Relaxed surfaces of HgN3 (P21/c)

Miller indices refer to the conventional cell with roughly a = 3.6 Å, b = 12.6 Å, c = 6.2 Å, beta = 110.9°. A slab's termination, or an adsorbate's site, needn't be the most stable one. Unless it was free, the lattice is the bulk crystal's, which may come from another functional.

A (100) slab (16 Hg and 48 N atoms), relaxed in r2SCAN+rVV10:
64
Lattice="6.2069 0 0 0 12.4879 0 0 0 27.3364" pbc="T T F"
N 2.747 9.124 7.067
N 5.851 9.608 7.067
N 6.045 8.58 7.536
N 2.942 10.152 7.536
N 6.198 7.484 8.015
N 3.094 11.248 8.015
Hg 1.999 6.836 8.462
Hg 5.103 11.895 8.462
Hg 1.209 0.34 9.025
Hg 4.312 5.904 9.025
N 3.114 1.271 9.527
N 0.011 4.973 9.527
N 3.17 2.375 9.999
N 0.067 3.869 9.999
N 1.738 9.048 10.399
N 4.841 9.684 10.399
N 0.194 2.823 10.459
N 3.297 3.421 10.459
N 4.943 8.62 10.819
N 1.839 10.112 10.819
N 4.991 7.495 11.241
N 1.887 11.237 11.241
Hg 0.743 6.664 11.733
Hg 3.846 12.067 11.733
Hg 6.14 0.526 12.329
Hg 3.037 5.717 12.329
N 1.921 1.266 12.813
N 5.024 4.978 12.813
N 2.03 2.359 13.302
N 5.134 3.885 13.302
N 0.362 9.101 13.55
N 3.466 9.631 13.55
N 5.298 2.857 13.787
N 2.195 3.387 13.787
N 3.63 8.603 14.035
N 0.527 10.129 14.035
N 3.74 7.51 14.523
N 0.636 11.222 14.523
Hg 5.727 6.77 15.007
Hg 2.624 11.961 15.007
Hg 4.918 0.421 15.604
Hg 1.814 5.823 15.604
N 0.67 1.251 16.096
N 3.773 4.993 16.096
N 0.718 2.376 16.518
N 3.821 3.868 16.518
N 3.922 2.804 16.937
N 0.819 3.44 16.937
N 5.467 9.067 16.877
N 2.363 9.665 16.877
N 2.49 8.619 17.337
N 5.594 10.113 17.337
N 2.546 7.515 17.809
N 5.65 11.217 17.809
Hg 4.452 6.584 18.311
Hg 1.348 12.148 18.311
Hg 3.661 0.593 18.875
Hg 0.558 5.651 18.875
N 5.669 1.24 19.321
N 2.566 5.004 19.321
N 5.822 2.336 19.801
N 2.719 3.908 19.801
N 2.913 2.88 20.27
N 6.017 3.364 20.27

A (11-1) slab (16 Hg and 48 N atoms), relaxed in r2SCAN+rVV10:
64
Lattice="5.9584 0 0 -0.76 12.9402 0 0 0 26.6565" pbc="T T F"
N -0.321 5.553 7.124
N 0.483 3.343 7.153
N 0.05 4.405 7.154
N 3.005 1.454 7.802
N 1.46 9.522 7.889
Hg 3.712 6.03 7.96
Hg 1.024 0.7 8.241
N 3.337 2.464 8.353
N 1.82 10.458 8.446
Hg 3.982 12.488 8.651
Hg 1.434 6.865 8.766
N 3.726 3.418 8.87
N 2.121 11.457 9.052
N 5.488 7.438 9.681
N 5.168 8.597 9.691
N 4.81 9.688 9.708
N 1.136 2.4 10.424
N 0.768 3.49 10.402
N 0.448 4.645 10.368
N 3.803 0.592 10.998
Hg 4.489 5.235 11.216
N 2.197 8.661 11.18
Hg 1.132 12.582 11.453
N 4.131 1.569 11.617
N 2.578 9.581 11.753
Hg 4.839 11.469 11.916
Hg 2.228 5.968 12.149
N 4.498 2.493 12.192
N 2.915 10.555 12.372
N 0.313 6.527 13.021
N -0.018 7.682 12.992
N -0.393 8.768 12.979
N 1.207 3.747 13.635
N 1.913 1.506 13.677
N 1.538 2.591 13.665
N 3.803 12.659 14.284
Hg 5.25 4.305 14.507
N 2.98 7.781 14.464
Hg 1.879 11.745 14.74
N 4.9 0.692 14.903
N 3.348 8.704 15.039
Hg -0.372 10.632 15.203
Hg 2.989 5.039 15.44
N 5.281 1.613 15.476
N 3.675 9.682 15.659
N 0.384 7.874 16.232
N 1.072 5.629 16.289
N 0.752 6.784 16.254
N 2.669 0.585 16.949
N 2.311 1.677 16.966
N 1.991 2.836 16.975
N 4.597 11.757 17.604
N 3.752 6.856 17.787
Hg 0.086 3.408 17.891
Hg 2.737 10.726 18.006
N 4.899 12.756 18.211
N 4.141 7.809 18.304
Hg 0.496 9.574 18.415
Hg 3.767 4.244 18.696
N 0.06 0.752 18.768
N 4.474 8.819 18.854
N 1.841 4.721 19.532
N 1.47 5.868 19.503
N 1.037 6.931 19.504

A (120) slab (16 Hg and 48 N atoms), relaxed in r2SCAN+rVV10:
64
Lattice="6.2069 0 0 -3.7737 14.0836 0 0 0 28.9847" pbc="T T F"
N -0.975 11.868 7.209
N -0.789 12.605 8.057
N -0.661 13.408 8.968
Hg 1.305 13.819 9.699
N -2.161 10.318 10.008
N 1.236 8.476 10.053
N 1.114 9.672 10.13
N 1.52 3.247 10.226
N 1.352 4.381 10.237
Hg -0.624 6.632 10.242
Hg 3.238 7.658 10.159
N 0.949 10.805 10.194
N 1.271 5.586 10.263
Hg 1.261 0.242 10.468
N -2.007 11.024 10.898
N 3.171 0.73 11.453
N -1.903 11.796 11.819
N 3.226 1.524 12.348
Hg 0.082 12.282 12.553
N 2.914 8.804 12.867
N 0.245 1.719 13.017
Hg 1.983 6.116 13.028
N 0.003 7.021 12.96
N 0.105 2.855 13.059
N 0.026 4.059 13.118
Hg 4.274 4.991 13.125
N -0.071 8.218 13.082
N 3.334 2.27 13.219
N -0.197 9.354 13.175
Hg 2.4 12.833 13.468
N 3.021 9.53 13.754
N -1.858 13.346 14.318
N 3.075 10.305 14.667
N 1.969 0.038 15.231
Hg -1.183 10.819 15.516
N 5.187 0.214 15.809
N 1.656 7.298 15.766
N 5.061 1.35 15.902
Hg 0.717 4.577 15.859
N -1.243 5.509 15.867
N -1.321 6.713 15.925
N 4.987 2.546 16.025
Hg 3.008 3.452 15.957
N -1.462 7.849 15.967
N 2.076 0.764 16.117
Hg 1.135 11.37 16.432
N 1.764 8.044 16.637
N -3.087 11.855 17.166
N 1.819 8.838 17.532
N -2.983 12.627 18.086
Hg -2.477 9.326 18.516
Hg -0.593 2.935 18.743
N 3.72 3.982 18.722
N 3.638 5.187 18.748
Hg 1.752 1.91 18.826
N 3.47 6.321 18.759
N 0.267 12.846 18.79
N 3.755 1.092 18.932
N 0.103 13.979 18.855
N -2.829 13.333 18.977
Hg -0.088 9.832 19.285
N 1.877 10.243 20.017
N 2.006 11.046 20.927
N 2.192 11.783 21.775

A (10-1) slab (16 Hg and 48 N atoms), relaxed in r2SCAN+rVV10:
64
Lattice="5.9584 0 0 0 12.4879 0 0 0 28.122" pbc="T T F"
N 2.98 1.235 7.118
N 3.372 2.335 7.425
N 3.827 3.356 7.684
Hg 1.074 0.573 7.865
N 2.226 9.046 8.498
Hg 4.744 12.108 8.496
N 0.446 5.005 8.832
N 2.565 10.103 8.786
N 0.775 3.893 9.127
N 2.849 11.234 9.101
N 1.16 2.841 9.401
Hg 4.42 5.643 9.425
Hg 2.19 6.713 10.052
N 5.57 9.693 10.226
N 3.787 1.241 10.477
N 5.939 8.638 10.497
N 4.127 2.346 10.803
N 0.31 7.524 10.8
N 4.505 3.389 11.1
Hg 1.879 0.472 11.209
N 2.953 9.087 11.893
Hg 5.589 11.986 11.929
N 1.222 4.983 12.157
N 3.328 10.122 12.219
N 1.541 3.879 12.506
N 3.657 11.223 12.576
N 1.91 2.837 12.823
Hg 5.265 5.792 12.796
Hg 3.003 6.736 13.514
N 0.384 9.659 13.632
N 4.547 1.256 13.89
N 0.759 8.611 13.915
N 4.88 2.367 14.207
N 1.092 7.5 14.232
N 5.255 3.415 14.49
Hg 2.636 0.492 14.608
N 3.73 9.081 15.299
Hg 0.375 12.036 15.326
N 1.982 4.979 15.546
N 4.098 10.123 15.616
N 2.311 3.878 15.903
N 4.417 11.227 15.965
N 2.686 2.843 16.229
Hg 0.05 5.742 16.193
Hg 3.761 6.716 16.913
N 1.135 9.633 17.022
N 5.33 1.28 17.322
N 1.512 8.59 17.319
N 5.659 2.394 17.625
N 1.852 7.484 17.645
N 0.07 3.449 17.896
Hg 3.449 0.469 18.07
N 4.48 9.085 18.721
Hg 1.22 11.887 18.697
N 2.791 4.99 19.021
N 4.865 10.137 18.995
N 3.075 3.86 19.336
N 5.193 11.249 19.29
N 3.413 2.802 19.624
Hg 0.896 5.864 19.626
Hg 4.565 6.817 20.257
N 1.813 9.6 20.438
N 2.267 8.579 20.697
N 2.659 7.479 21.004

A (110) slab (16 Hg and 48 N atoms), relaxed in r2SCAN+rVV10 with the first 26 atoms held:
64
Lattice="6.2069 0 0 1.2166 12.9053 0 0 0 28.6248" pbc="T T F"
N 6.226 4.628 11.596
N 6.319 3.443 11.773
N 0.26 2.32 11.964
N 3.363 2.857 12.104
Hg 5.062 11.697 12.325
Hg 7.352 12.471 13.15
N 1.627 8.406 13.371
N 4.731 8.943 13.511
N 4.878 7.819 13.701
N 1.906 0.201 13.806
N 4.971 6.634 13.879
Hg 0.742 5.759 14.141
N 1.775 9.293 14.085
N 1.999 1.148 14.539
Hg 3.032 4.682 14.484
N 5.009 3.807 14.746
N 1.868 10.241 14.819
N 5.102 2.622 14.924
N 5.25 1.499 15.114
N 2.147 2.036 15.254
Hg 3.845 10.876 15.475
Hg 6.135 11.649 16.3
N 6.617 7.584 16.521
N 3.514 8.121 16.661
N 3.662 6.998 16.852
N 3.755 5.813 17.029
N 4.038 10.056 7.204
N 4.211 10.965 7.868
N 4.325 11.955 8.574
Hg 6.285 12.508 9.224
Hg 1.252 0.24 9.889
N 2.849 9.198 10.281
N 5.953 9.743 10.381
N 6.105 8.616 10.543
N 3.162 1.064 10.597
N 6.209 7.429 10.705
Hg 1.989 6.637 11.006
N 2.991 10.104 10.968
Hg 4.301 5.596 11.329
N 3.23 1.986 11.365
N 3.082 11.085 11.667
N 1.902 12.318 16.945
N 6.761 8.494 17.213
Hg 5.722 4.922 17.254
Hg 1.812 3.865 17.623
N 0.749 0.37 17.664
N 3.785 2.967 17.879
N 6.843 9.461 17.916
N 3.848 1.776 18.035
N 3.961 0.646 18.209
N 0.866 1.274 18.365
Hg 2.56 10.082 18.746
Hg 4.872 10.866 19.503
N 2.272 7.266 19.699
N 2.445 6.157 19.934
N 6.871 11.423 20.095
N 2.528 4.975 20.168
Hg 4.415 3.942 20.443
Hg 0.55 2.949 20.751
N 7.014 12.385 20.806
N 2.561 2.212 21.028
N 2.704 1.026 21.214
N 4.102 12.818 21.404
N 5.986 0.38 21.492

A (12-1) slab (16 Hg and 48 N atoms), relaxed in r2SCAN+rVV10 with the first 22 atoms held:
64
Lattice="5.9584 0 0 -1.52 14.2111 0 0 0 27.816" pbc="T T F"
N 4.134 0.796 11.82
N 4.804 9.092 11.805
Hg 4.483 4.435 12.254
N 4.514 1.56 12.589
N 2.205 7.795 13.03
Hg 2.235 4.92 13.366
N 1.914 0.263 13.815
N 2.584 8.559 13.8
N 1.535 1.325 14.037
N 3.039 12.584 13.973
Hg 1.124 11.572 14.201
N 1.2 2.457 14.262
N 0.32 5.279 14.339
Hg 4.834 10.375 14.4
N -0.015 6.412 14.563
N 2.919 9.364 14.627
N -0.394 7.473 14.785
N 3.374 13.388 14.801
Hg 5.243 2.816 15.234
N 3.754 14.153 15.57
N 2.965 6.176 16.011
Hg 2.995 3.301 16.346
N 0.236 11.321 7.157
N 0.488 3.502 7.871
N 0.861 11.9 7.916
N 3 1.515 8.067
N 0.061 4.538 8.116
Hg 0.987 0.742 8.31
N -0.304 5.663 8.349
Hg 3.207 13.688 8.466
N 3.336 2.377 8.828
N 1.444 12.51 8.794
Hg 3.73 5.956 9.265
N 3.727 3.189 9.545
N 1.485 9.388 10.044
Hg 1.454 6.577 10.251
N 1.127 1.86 10.832
N 1.849 10.153 10.816
N 2.287 14.197 10.996
N 0.762 2.927 11.063
Hg 0.381 13.125 11.162
N 0.446 4.059 11.297
N -0.451 6.914 11.269
N -0.782 8.038 11.54
Hg 4.059 12.004 11.465
N 2.158 10.972 11.648
N 3.349 6.974 16.747
N 1.092 12.8 16.749
N 3.808 10.959 17.004
N 0.762 13.869 17.015
Hg 1.946 9.863 17.164
N 1.994 0.793 17.286
Hg -0.309 8.672 17.306
N 1.13 3.654 17.368
N 0.692 4.774 17.492
N 3.675 7.819 17.533
N 0.199 5.797 17.631
N 4.086 11.81 17.814
Hg 0.105 1.226 18.322
N 4.42 12.612 18.564
Hg 3.75 1.764 19.281
N 1.837 2.028 20.185
N 1.462 3.154 20.462
N 1.017 4.17 20.732

A (010) slab (4 Hg and 12 N atoms), relaxed in r2SCAN+rVV10:
16
Lattice="3.4756 0 0 1.3029 5.8142 0 0 0 27.1828" pbc="T T F"
N 0.839 1.813 7.294
N 1.297 2.302 8.215
N 1.818 2.725 9.236
Hg 1.394 4.678 10.018
Hg 3.245 1.257 10.889
N 3.102 3.275 11.752
N 3.507 3.466 12.868
N 1.501 0.797 13.258
N 3.89 3.704 13.924
N 1.118 0.559 14.315
N 0.713 0.368 15.431
Hg 2.158 4.164 16.293
Hg 2.481 1.771 17.165
N 4.207 5.632 17.946
N 3.686 5.209 18.968
N 3.228 4.72 19.888
